Relaxed surfaces of BiRhTe (P213)

Miller indices refer to the conventional cell with roughly a = 6.5 Å. A slab's termination, or an adsorbate's site, needn't be the most stable one. Unless it was free, the lattice is the bulk crystal's, which may come from another functional.

A (100) slab (8 Bi, 8 Rh and 8 Te atoms), relaxed in r2SCAN:
24
Lattice="6.5674 0 0 0 6.5674 0 0 0 26.035" pbc="T T F"
Te 5.92 0.771 7.32
Bi 2.713 5.934 7.306
Rh 1.629 1.649 8.239
Rh 4.999 5.056 8.375
Te 0.875 4.118 8.814
Bi 4.112 2.524 8.913
Bi 0.673 0.767 10.54
Te 3.976 5.779 10.568
Rh 1.612 4.883 11.323
Rh 4.803 1.622 11.414
Te 2.391 2.478 12.197
Bi 5.704 4.081 12.218
Te 5.675 0.805 13.838
Bi 2.42 5.77 13.817
Rh 1.52 1.662 14.621
Rh 4.896 4.968 14.712
Bi 3.956 2.516 15.495
Te 0.692 4.072 15.467
Bi 0.828 0.76 17.122
Te 4.158 5.733 17.221
Rh 1.715 4.795 17.66
Rh 4.913 1.635 17.796
Te 2.636 2.513 18.715
Bi 5.997 3.917 18.728

A (110) slab (12 Bi, 12 Rh and 12 Te atoms), relaxed in r2SCAN:
36
Lattice="6.5674 0 0 0 9.2878 0 0 0 28.3601" pbc="T T F"
Te 1.854 0.004 7.279
Bi 5.668 1.009 8.266
Te 3.995 3.556 8.378
Rh 1.779 2.246 8.515
Rh 1.641 7.119 8.613
Bi 0.783 4.66 9.434
Bi 4.208 7 9.374
Rh 4.884 4.6 10.657
Bi 2.616 1.186 10.764
Te 0.88 8.114 10.779
Rh 5.062 9.256 10.751
Te 5.819 2.319 11.802
Te 2.487 4.679 11.844
Rh 1.64 2.397 13.02
Bi 5.816 5.732 12.977
Rh 1.718 6.963 13.002
Te 4.142 8.118 13.01
Bi 0.828 0.006 14.166
Bi 4.111 2.316 14.194
Te 0.858 3.492 15.35
Rh 4.924 9.213 15.34
Rh 5.002 4.647 15.358
Bi 2.533 5.878 15.383
Te 5.771 6.93 16.516
Te 2.535 0.003 16.558
Bi 5.9 1.136 17.596
Rh 1.778 2.353 17.609
Te 4.164 3.496 17.581
Rh 1.6 7.01 17.703
Bi 4.066 6.95 18.926
Bi 0.924 4.61 18.986
Rh 4.925 4.491 19.747
Rh 5.062 0.076 19.845
Te 0.711 8.054 19.982
Bi 2.384 1.313 20.094
Te 5.138 2.318 21.081

A (210) slab (16 Bi, 16 Rh and 16 Te atoms), relaxed in r2SCAN:
48
Lattice="6.5674 0 0 0 14.6852 0 0 0 25.5106" pbc="T T F"
Bi 4.7 10.519 7.256
Bi 5.91 14.298 7.308
Rh 1.692 0.803 7.809
Te 5.902 5.623 7.885
Rh 4.735 7.983 7.911
Te 4.068 1.841 7.962
Te 2.313 7.815 8.576
Te 0.755 11.236 8.622
Rh 1.602 5.311 9.215
Rh 4.94 12.454 9.153
Bi 0.696 2.671 9.391
Bi 2.469 13.619 9.451
Bi 4.105 4.803 10.163
Bi 5.715 8.379 10.287
Rh 4.861 2.159 10.536
Rh 1.613 9.544 10.491
Te 4.01 10.674 10.948
Te 5.695 14.328 10.9
Te 2.45 1.847 11.615
Te 0.831 5.505 11.661
Rh 1.535 14.003 12.017
Rh 4.97 6.567 12.113
Bi 0.716 11.393 12.325
Bi 2.51 7.768 12.414
Bi 5.794 2.512 13.096
Bi 4 13.572 13.185
Rh 1.686 3.712 13.398
Rh 4.819 10.962 13.493
Te 4.115 4.775 13.85
Te 5.734 8.433 13.895
Te 2.412 10.637 14.611
Te 0.726 14.291 14.562
Rh 4.897 0.735 15.02
Rh 1.577 8.121 14.975
Bi 2.431 1.9 15.223
Bi 0.822 5.477 15.347
Bi 3.98 7.609 16.12
Bi 5.753 11.346 16.06
Rh 4.886 4.969 16.296
Rh 1.656 12.511 16.357
Te 5.597 2.464 16.934
Te 4.038 13.729 16.888
Te 0.784 8.439 17.549
Rh 1.451 2.297 17.6
Te 2.618 4.657 17.626
Rh 4.976 9.476 17.702
Bi 2.626 10.667 18.203
Bi 1.416 14.446 18.254

A (201) slab (16 Bi, 16 Rh and 16 Te atoms), relaxed in r2SCAN:
48
Lattice="6.5674 0 0 0 14.6852 0 0 0 26.1721" pbc="T T F"
Rh 4.852 0.783 7.536
Te 2.428 1.063 8.189
Te 3.944 4.811 8.313
Bi 2.626 12.249 8.256
Bi 4.728 8.538 8.36
Rh 1.707 3.531 8.805
Bi 0.695 6.094 8.866
Te 0.904 9.877 9.021
Rh 4.928 11.104 8.989
Te 5.814 13.622 8.975
Bi 5.744 2.634 9.171
Rh 1.621 14.016 10.078
Rh 4.84 6.556 10.157
Te 2.364 6.981 11.164
Bi 2.508 3.358 11.305
Te 3.986 10.63 11.28
Bi 4.064 14.332 11.279
Rh 1.597 9.525 11.575
Rh 4.955 2.227 11.728
Bi 0.715 12.081 11.878
Te 0.801 1.087 11.968
Te 5.713 4.788 12.013
Bi 5.707 8.388 11.997
Rh 1.55 5.214 13.084
Rh 4.834 12.408 13.088
Te 4.084 1.85 14.204
Bi 2.423 9.234 14.175
Te 2.429 12.834 14.159
Bi 3.998 5.541 14.294
Rh 1.671 0.71 14.444
Rh 4.881 8.097 14.597
Bi 0.781 3.291 14.893
Te 0.702 6.992 14.892
Bi 5.791 14.264 14.867
Te 5.648 10.641 15.008
Rh 1.557 11.066 16.015
Rh 4.904 3.606 16.095
Bi 2.46 0.303 17.001
Te 2.53 4.001 17.197
Rh 1.645 6.518 17.183
Te 4.187 7.745 17.151
Bi 3.978 11.528 17.306
Rh 4.991 14.091 17.367
Bi 1.444 9.084 17.812
Bi 5.91 5.374 17.917
Te 0.66 12.812 17.859
Te 5.712 1.874 17.983
Rh 1.568 2.155 18.636
